Relaxed structures: P21/c Ag2SiS3(001) on P213 RuSi(100)

1 cell of Ag2SiS3(001) on 2 of RuSi(100), with [010] along [011]; the film is strained by +0.9% and +0.6% in the plane and −0.9% along its normal. The learned potential PET-MAD placed the film on the substrate, for up to three pairs of terminations. DFT then relaxed up to 6 Å on each side of the interface, with the rest of the substrate held and the rest of the film rigid, and the same atoms of each slab alone.

The interface (16 Ag, 40 Ru, 24 S and 48 Si atoms), relaxed in r2SCAN+rVV10:
128
Lattice="4.7012 4.7012 0 -4.7012 4.7012 0 0 0 60.48" pbc="T T F"
Ru 0.489 2.013 7.821
Ru 0.489 6.714 7.821
Si -1.817 2.802 7.852
Si -1.817 7.503 7.852
Si -4.279 4.338 8.548
Si 0.423 4.338 8.548
Ru -1.85 5.182 8.703
Ru 2.851 5.182 8.703
Si -0.424 1.938 10.042
Ru -2.861 2.915 10.036
Ru 1.84 2.915 10.036
Si -0.424 6.639 10.042
Si -2.748 5.135 10.916
Si 1.954 5.135 10.916
Ru -0.55 4.15 11.055
Ru -0.55 8.851 11.055
Ru 0.548 1.786 12.274
Ru 0.548 6.488 12.274
Si -1.935 2.766 12.427
Si 2.766 2.766 12.427
Si -4.288 4.288 13.247
Si 0.413 4.288 13.247
Ru -1.786 5.266 13.399
Ru 2.915 5.266 13.399
Ru -2.915 2.915 14.62
Ru 1.786 2.915 14.62
Si -0.413 1.938 14.772
Si -0.413 6.639 14.772
Si -2.763 5.114 15.597
Si 1.938 5.114 15.597
Ru -0.565 4.136 15.749
Ru 4.136 4.136 15.749
Ru 0.565 1.786 16.97
Ru 0.565 6.487 16.97
Si -1.938 2.763 17.122
Si 2.763 2.763 17.122
Si -4.288 4.288 17.948
Si 0.413 4.288 17.948
Ru -1.786 5.266 18.1
Ru 2.915 5.266 18.1
Ru -2.915 2.915 19.321
Ru 1.786 2.915 19.321
Si -0.413 1.938 19.473
Si -0.413 6.639 19.473
Si -2.763 5.114 20.298
Si 1.938 5.114 20.298
Ru -0.565 4.136 20.45
Ru 4.136 4.136 20.45
Ru 0.565 1.786 21.672
Ru 0.565 6.487 21.672
Si -1.938 2.763 21.823
Si 2.763 2.763 21.823
Si -4.288 4.288 22.649
Si 0.413 4.288 22.649
Ru -1.786 5.266 22.801
Ru 2.915 5.266 22.801
Ru -2.915 2.915 24.022
Ru 1.786 2.915 24.022
Si -0.413 1.938 24.174
Si -0.413 6.639 24.174
Si -2.767 5.111 25.008
Si 1.935 5.112 25.009
Ru -0.554 4.135 25.144
Ru -0.556 8.836 25.142
Ru 0.557 1.788 26.357
Ru 0.552 6.492 26.355
Si -1.949 2.789 26.508
Si 2.743 2.8 26.519
Si 0.408 4.298 27.415
Ru -1.808 5.28 27.41
Ru 2.892 5.277 27.411
Si 0.396 8.999 27.409
Ru 1.805 2.837 28.719
Ru 1.812 7.548 28.693
Si -0.423 1.953 28.936
Si -0.41 6.661 28.878
Si -2.911 5.144 29.556
Si 1.828 5.134 29.573
Ru 4.186 4.338 29.799
Ru -0.516 4.365 29.797
Ag -1.849 2.15 31.184
Ag -1.763 6.664 31.255
S 0.193 8.321 31.967
S 0.127 4.523 32.093
S -2.966 6.398 33.536
Si 0.125 0.227 33.624
S -1.503 1.679 33.648
Si 0.113 3.153 33.688
Ag 0.015 6.353 34.072
S 0.21 8.491 35.377
S 0.21 4.232 35.462
Ag 2.508 4.043 36.534
Ag -2.122 4.123 36.503
S 2.847 6.461 37.606
S -2.345 6.452 37.67
Ag 0.239 0.451 38.146
S 0.248 4.593 39.108
Si -1.195 6.206 39.398
Si 1.712 6.183 39.35
S 0.27 7.796 39.635
Ag 0.278 2.543 40.603
S -2.329 5.933 41.143
S 2.865 5.94 41.077
Ag -2.06 3.568 42.245
Ag 2.713 3.647 42.218
S 0.353 3.909 43.316
S 0.341 8.118 43.379
Ag -0.961 6.007 43.855
S 3.186 6.029 44.821
Si 0.1 2.776 45.065
Si 0.073 9.269 45.104
S -3.013 6.015 45.349
Ag 1.139 6.035 46.317
S -0.167 3.925 46.791
S -0.181 8.133 46.85
Ag -2.47 3.775 47.924
Ag 2.16 3.695 47.955
S -2.671 6.114 49.077
S 2.487 6.119 49.083
Ag -0.093 0.124 49.421
S -0.116 4.308 50.598
Si -1.556 5.913 50.844
Si 1.341 5.905 50.837
S -0.088 7.528 50.985
Ag -0.115 1.981 51.79
S -2.626 5.748 52.641
S 2.398 5.824 52.642
Ag 2.308 3.445 52.771

The strained slab of P21/c Ag2SiS3(001) alone (16 Ag, 24 S and 8 Si atoms), relaxed in r2SCAN+rVV10:
48
Lattice="4.7012 4.7012 0 -4.7012 4.7012 0 0 0 34.56" pbc="T T F"
Ag -1.765 3.989 6.715
S 0.644 4.209 6.881
S 0.556 8.56 6.881
Ag -0.337 6.383 7.722
S -1.158 1.661 8.525
Si 0.45 3.14 8.675
Si -4.237 4.92 8.686
S -2.647 6.39 8.933
Ag 1.56 6.374 10.079
S 0.245 4.259 10.441
S 0.244 8.481 10.448
Ag 2.591 4.029 11.585
Ag -2.039 4.109 11.554
S -2.263 6.438 12.721
S 2.929 6.447 12.658
Ag 0.322 0.437 13.198
S 0.331 4.579 14.159
Si -1.113 6.191 14.45
Si 1.795 6.169 14.402
S 0.352 7.782 14.686
Ag 0.36 2.529 15.654
S 2.948 5.926 16.128
S -2.246 5.919 16.195
Ag -1.977 3.554 17.296
Ag 2.796 3.633 17.269
S 0.435 3.895 18.368
S 0.423 8.104 18.431
Ag -0.878 5.993 18.907
S 3.269 6.015 19.873
Si 0.182 2.762 20.116
Si -4.546 4.554 20.155
S -2.931 6 20.401
Ag 1.221 6.02 21.369
S -0.085 3.911 21.842
S -0.099 8.119 21.902
Ag 2.243 3.681 23.006
Ag -2.387 3.761 22.976
S -2.588 6.1 24.128
S 2.57 6.105 24.134
Ag -0.01 0.109 24.473
S -0.033 4.294 25.65
Si -1.473 5.899 25.896
Si 1.423 5.891 25.888
S -0.005 7.514 26.037
Ag -0.032 1.967 26.842
S -2.543 5.734 27.692
S 2.481 5.81 27.693
Ag 2.391 3.431 27.823

The strained slab of P21/c Ag2SiS3(001) alone (16 Ag, 24 S and 8 Si atoms), relaxed in r2SCAN+rVV10:
48
Lattice="4.7012 4.7012 0 -4.7012 4.7012 0 0 0 34.56" pbc="T T F"
Ag -0.046 6.626 6.725
S -0.161 4.242 6.824
S 0.196 9.028 6.951
Ag -2.318 3.338 7.731
S 2.308 2.517 8.521
Si 0.861 4.143 8.649
Si 3.782 4.121 8.717
S 2.337 5.728 8.94
Ag -2.409 5.238 10.081
S -0.285 3.929 10.399
S 0.197 8.605 10.492
Ag -0.154 1.635 11.552
Ag -0.073 6.265 11.583
S 2.219 6.112 12.719
S -2.491 6.603 12.655
Ag 3.518 3.996 13.196
S -0.624 4.005 14.157
Si -2.236 2.561 14.448
Si -2.214 5.469 14.399
S -3.827 4.026 14.684
Ag 1.427 4.034 15.652
S -1.971 6.621 16.126
S 2.737 6.129 16.192
Ag 0.401 1.696 17.294
Ag 0.322 6.47 17.267
S 0.06 4.109 18.366
S 0.553 8.798 18.429
Ag -2.038 2.796 18.905
S -2.06 6.942 19.871
Si 1.194 3.856 20.114
Si -0.598 8.53 20.153
S 2.656 5.444 20.398
Ag -2.065 4.895 21.367
S 0.045 3.589 21.84
S 0.537 8.276 21.899
Ag 0.195 1.287 22.973
Ag 0.275 5.917 23.004
S -2.161 6.261 24.077
S 2.563 5.793 24.179
Ag -0.842 8.357 24.467
S -0.335 3.715 25.632
Si -1.944 5.149 25.849
Si -1.924 2.25 25.921
S -3.552 3.683 26.04
Ag 1.994 3.772 26.821
S -1.761 6.273 27.609
Ag 0.551 1.317 27.812
S 2.871 5.938 27.751
